Relaxed structures from a DFT study of interstitial C next to interstitial H in SiC (P63mc); 4H polytype

They can include metastable forms, forms that only their symmetry keeps from distorting, and reference structures, such as a clean host or a free molecule. Many lattices were held, and may come from another functional. Learned potentials proposed many of the starting structures, and made any amorphous part.

A supercell with the defect (49 C, 1 H and 48 Si atoms, net moment 1 μB), relaxed in r2SCAN:
98
Lattice="9.2337 5.3311 0 -9.2337 5.3311 0 0 5.3311 10.0772" pbc="T T T"
Si -4.585 2.754 0.009
Si -3.05 5.357 0.001
Si 6.196 5.353 0.008
Si -1.451 7.984 0.006
Si 3.193 5.544 0.119
Si -4.372 7.99 0.122
C -1.542 2.663 1.888
C 1.541 2.667 1.868
C -6.152 5.342 1.883
C -3.065 5.339 1.894
C 0.007 5.319 1.877
C 6.162 5.334 1.897
C -1.523 7.993 1.895
C 1.547 8.001 1.89
C 4.624 8.022 1.901
C -0.004 10.66 1.886
C 3.089 5.371 1.958
C -4.573 7.988 1.962
Si -0.003 1.773 2.522
Si -1.535 4.437 2.519
Si 1.544 4.448 2.514
Si -4.608 4.46 2.525
Si 4.633 4.452 2.547
Si -6.148 7.112 2.51
Si 0.002 7.095 2.501
Si 6.157 7.113 2.526
Si -1.533 9.769 2.529
Si 1.539 9.783 2.509
Si -3.044 7.096 2.563
Si 3.088 7.141 2.553
C -1.547 4.43 4.412
C 1.539 4.438 4.413
C -6.16 7.114 4.403
C -3.076 7.097 4.44
C -0.033 7.08 4.369
C 3.075 7.118 4.423
C 6.154 7.103 4.414
C -4.614 9.777 4.431
C -1.541 9.768 4.423
C 1.533 9.771 4.396
C 4.617 9.78 4.413
C 0 12.434 4.413
Si -0.012 5.319 5.029
Si 3.076 5.337 5.043
Si -7.695 7.994 5.041
Si -4.621 7.997 5.041
Si -1.545 7.988 5.041
Si 1.486 7.972 4.961
Si 4.621 8.001 5.033
Si 7.692 7.99 5.038
Si 0.001 10.659 5.04
Si 3.074 10.67 5.021
Si -3.08 5.324 5.054
Si -3.079 10.664 5.051
C 1.418 7.931 6.784
C -0.025 5.307 6.916
C -4.631 8 6.923
C -1.569 7.989 6.923
C 4.6 8 6.912
C -6.165 10.668 6.934
C -3.087 10.67 6.937
C 0 10.655 6.932
C 3.068 10.651 6.904
C 6.145 10.654 6.943
C -1.543 13.315 6.92
C 1.539 13.317 6.93
Si 2.936 8.81 7.336
Si 1.504 6.203 7.531
Si -0.033 8.869 7.534
Si -1.55 6.214 7.557
Si -6.161 8.892 7.559
Si -3.095 8.894 7.556
Si 6.162 8.876 7.568
Si -1.538 11.548 7.56
Si 1.55 11.534 7.563
Si -4.629 11.574 7.567
Si 4.61 11.563 7.565
Si -0.004 14.2 7.553
H 4.359 9.621 8.731
C 2.611 8.629 9.078
C 1.487 6.152 9.436
C -0.088 8.875 9.436
C 0.046 14.193 9.448
C -1.525 6.229 9.452
C -6.138 8.916 9.454
C -3.074 8.94 9.451
C 6.321 8.89 9.467
C 1.587 11.541 9.468
C -4.602 11.601 9.472
C -1.504 11.554 9.455
C 4.701 11.694 9.468
C 3.751 9.271 9.572
Si 1.354 7.893 10.067
Si -1.583 8.004 10.073
Si 0.025 10.64 10.069
Si -6.158 10.695 10.071
Si 1.574 13.338 10.076
Si -0.016 15.953 10.072

A supercell with the defect (49 C, 1 H and 48 Si atoms, net moment 1 μB), relaxed in HSE06:
98
Lattice="9.2337 5.3311 0 -9.2337 5.3311 0 0 5.3311 10.0772" pbc="T T T"
Si -4.585 2.754 0.009
Si -3.05 5.358 0.001
Si 6.193 5.352 0.007
Si -1.45 7.984 0.005
Si 3.193 5.545 0.118
Si -4.371 7.99 0.121
C -1.542 2.663 1.889
C 1.541 2.667 1.87
C -6.153 5.341 1.884
C -3.065 5.339 1.895
C 0.007 5.319 1.877
C 6.162 5.334 1.897
C -1.524 7.993 1.895
C 1.547 8.001 1.891
C 4.624 8.021 1.901
C -0.005 10.66 1.886
C 3.088 5.371 1.959
C -4.573 7.988 1.963
Si -0.003 1.773 2.522
Si -1.535 4.437 2.519
Si 1.543 4.447 2.515
Si -4.608 4.46 2.525
Si 4.633 4.452 2.546
Si -6.149 7.111 2.511
Si 0.001 7.095 2.501
Si 6.157 7.113 2.525
Si -1.533 9.769 2.529
Si 1.539 9.782 2.509
Si -3.044 7.096 2.564
Si 3.088 7.141 2.553
C -1.547 4.43 4.412
C 1.539 4.437 4.414
C -6.161 7.114 4.403
C -3.076 7.097 4.441
C -0.033 7.08 4.369
C 3.075 7.118 4.424
C 6.154 7.103 4.414
C -4.614 9.777 4.431
C -1.541 9.768 4.424
C 1.533 9.771 4.396
C 4.617 9.78 4.413
C 0 12.434 4.413
Si -0.012 5.319 5.029
Si 3.076 5.337 5.043
Si -7.696 7.994 5.041
Si -4.621 7.997 5.04
Si -1.545 7.988 5.041
Si 1.486 7.972 4.959
Si 4.621 8 5.032
Si 7.692 7.989 5.037
Si 0.001 10.658 5.04
Si 3.074 10.67 5.02
Si -3.08 5.323 5.054
Si -3.079 10.664 5.051
C 1.419 7.932 6.784
C -0.024 5.307 6.916
C -4.631 8 6.923
C -1.568 7.989 6.924
C 4.601 8 6.912
C -6.164 10.668 6.935
C -3.087 10.67 6.938
C 0.001 10.655 6.932
C 3.069 10.652 6.903
C 6.145 10.654 6.944
C -1.543 13.315 6.92
C 1.539 13.317 6.931
Si 2.937 8.811 7.335
Si 1.505 6.205 7.532
Si -0.032 8.869 7.536
Si -1.55 6.214 7.558
Si -6.161 8.892 7.559
Si -3.095 8.894 7.556
Si 6.162 8.876 7.568
Si -1.538 11.548 7.56
Si 1.55 11.534 7.563
Si -4.629 11.574 7.567
Si 4.61 11.562 7.565
Si -0.004 14.2 7.553
H 4.364 9.623 8.725
C 2.613 8.631 9.077
C 1.487 6.152 9.437
C -0.088 8.875 9.437
C 0.046 14.193 9.448
C -1.526 6.229 9.452
C -6.138 8.916 9.454
C -3.074 8.94 9.451
C 6.32 8.89 9.466
C 1.587 11.541 9.468
C -4.602 11.6 9.472
C -1.504 11.554 9.455
C 4.701 11.694 9.468
C 3.754 9.273 9.567
Si 1.353 7.893 10.067
Si -1.583 8.003 10.073
Si 0.025 10.64 10.068
Si -6.159 10.695 10.071
Si 1.574 13.338 10.075
Si -0.017 15.952 10.072

A supercell with the defect (49 C, 1 H and 48 Si atoms, net moment 1 μB), relaxed in PBEsol:
98
Lattice="9.2337 5.3311 0 -9.2337 5.3311 0 0 5.3311 10.0772" pbc="T T T"
Si -4.585 2.757 0.011
Si -3.049 5.359 0.001
Si 6.193 5.351 0.007
Si -1.447 7.982 0.007
Si 3.19 5.55 0.118
Si -4.364 7.983 0.122
C -1.543 2.662 1.889
C 1.539 2.666 1.874
C -6.153 5.341 1.883
C -3.066 5.338 1.894
C 0.006 5.318 1.877
C 6.16 5.333 1.897
C -1.526 7.993 1.895
C 1.546 8 1.891
C 4.623 8.02 1.901
C -0.006 10.66 1.887
C 3.086 5.367 1.959
C -4.576 7.988 1.964
Si -0.004 1.772 2.525
Si -1.535 4.436 2.52
Si 1.541 4.446 2.518
Si -4.609 4.46 2.525
Si 4.632 4.452 2.546
Si -6.151 7.11 2.512
Si 0 7.094 2.5
Si 6.156 7.112 2.526
Si -1.535 9.769 2.529
Si 1.539 9.782 2.509
Si -3.044 7.095 2.565
Si 3.087 7.141 2.552
C -1.547 4.43 4.413
C 1.538 4.437 4.415
C -6.161 7.114 4.403
C -3.076 7.097 4.442
C -0.036 7.079 4.368
C 3.075 7.117 4.424
C 6.154 7.102 4.414
C -4.615 9.776 4.431
C -1.541 9.768 4.424
C 1.533 9.771 4.396
C 4.617 9.78 4.413
C -0.001 12.433 4.414
Si -0.012 5.319 5.031
Si 3.075 5.337 5.044
Si -7.696 7.993 5.043
Si -4.621 7.997 5.041
Si -1.545 7.988 5.042
Si 1.485 7.972 4.956
Si 4.621 8.001 5.033
Si 7.692 7.989 5.038
Si 0.001 10.658 5.041
Si 3.074 10.67 5.02
Si -3.08 5.323 5.055
Si -3.079 10.664 5.052
C 1.415 7.93 6.784
C -0.024 5.307 6.918
C -4.632 8 6.923
C -1.569 7.989 6.925
C 4.601 8.001 6.913
C -6.165 10.668 6.935
C -3.088 10.67 6.938
C 0.001 10.655 6.933
C 3.071 10.653 6.904
C 6.145 10.654 6.943
C -1.544 13.314 6.921
C 1.539 13.316 6.931
Si 2.936 8.812 7.33
Si 1.506 6.206 7.533
Si -0.03 8.87 7.537
Si -1.55 6.215 7.558
Si -6.162 8.891 7.559
Si -3.096 8.894 7.556
Si 6.161 8.876 7.567
Si -1.538 11.547 7.56
Si 1.55 11.533 7.564
Si -4.63 11.575 7.567
Si 4.61 11.562 7.564
Si -0.005 14.2 7.553
H 4.384 9.632 8.7
C 2.613 8.642 9.083
C 1.49 6.154 9.436
C -3.073 8.941 9.45
C -0.089 8.876 9.437
C 0.048 14.194 9.447
C -1.525 6.229 9.452
C -6.138 8.916 9.454
C 6.324 8.892 9.463
C 1.586 11.541 9.467
C -4.602 11.599 9.47
C -1.503 11.554 9.455
C 4.704 11.695 9.465
C 3.764 9.275 9.556
Si 1.353 7.895 10.075
Si -1.585 8.001 10.075
Si 0.026 10.639 10.068
Si -6.157 10.695 10.07
Si 1.576 13.338 10.076
Si -0.018 15.952 10.073

A supercell with the defect (49 C, 1 H and 48 Si atoms, net moment 1 μB), relaxed in RPBE:
98
Lattice="9.2337 5.3311 0 -9.2337 5.3311 0 0 5.3311 10.0772" pbc="T T T"
Si -4.585 2.758 0.011
Si -3.049 5.359 0.001
Si 6.193 5.351 0.006
Si -1.447 7.982 0.007
Si 3.191 5.552 0.12
Si -4.364 7.983 0.123
C -1.543 2.663 1.889
C 1.54 2.667 1.873
C -6.153 5.341 1.883
C -3.065 5.339 1.894
C 0.006 5.318 1.877
C 6.16 5.333 1.897
C -1.525 7.993 1.895
C 1.546 8 1.891
C 4.624 8.021 1.902
C -0.006 10.66 1.886
C 3.086 5.367 1.96
C -4.576 7.988 1.964
Si -0.004 1.772 2.524
Si -1.535 4.437 2.52
Si 1.541 4.446 2.518
Si -4.609 4.46 2.525
Si 4.632 4.452 2.546
Si -6.151 7.11 2.512
Si 0.001 7.094 2.5
Si 6.156 7.112 2.526
Si -1.534 9.769 2.529
Si 1.539 9.782 2.509
Si -3.044 7.095 2.565
Si 3.087 7.141 2.552
C -1.547 4.43 4.412
C 1.538 4.437 4.414
C -6.161 7.114 4.403
C -3.076 7.097 4.441
C -0.036 7.079 4.367
C 3.075 7.118 4.424
C 6.154 7.102 4.413
C -4.615 9.777 4.431
C -1.541 9.768 4.424
C 1.533 9.772 4.396
C 4.617 9.78 4.413
C -0.001 12.433 4.414
Si -0.012 5.319 5.031
Si 3.075 5.337 5.044
Si -7.696 7.994 5.043
Si -4.621 7.997 5.04
Si -1.545 7.988 5.042
Si 1.486 7.972 4.955
Si 4.621 8.001 5.032
Si 7.692 7.989 5.038
Si 0.001 10.658 5.041
Si 3.074 10.67 5.02
Si -3.08 5.323 5.054
Si -3.079 10.664 5.052
C 1.415 7.93 6.783
C -0.025 5.307 6.918
C -4.632 8 6.922
C -1.569 7.989 6.925
C 4.601 8.001 6.912
C -6.164 10.668 6.935
C -3.088 10.671 6.938
C 0.001 10.655 6.933
C 3.07 10.653 6.903
C 6.145 10.654 6.943
C -1.544 13.314 6.92
C 1.539 13.316 6.931
Si 2.936 8.811 7.33
Si 1.506 6.206 7.533
Si -0.031 8.87 7.537
Si -1.55 6.215 7.558
Si -6.161 8.891 7.559
Si -3.096 8.894 7.556
Si 6.161 8.876 7.567
Si -1.538 11.548 7.56
Si 1.55 11.533 7.564
Si -4.63 11.575 7.567
Si 4.61 11.562 7.564
Si -0.005 14.199 7.553
H 4.375 9.628 8.709
C 2.612 8.636 9.081
C 1.489 6.152 9.436
C -3.073 8.942 9.45
C -0.089 8.876 9.437
C 0.048 14.193 9.447
C -1.525 6.229 9.452
C -6.138 8.917 9.454
C 6.325 8.891 9.463
C 1.586 11.54 9.467
C -4.603 11.599 9.47
C -1.503 11.554 9.454
C 4.704 11.696 9.465
C 3.763 9.276 9.562
Si 1.351 7.893 10.075
Si -1.585 8.002 10.074
Si 0.027 10.639 10.068
Si -6.158 10.695 10.07
Si 1.576 13.337 10.075
Si -0.018 15.952 10.073
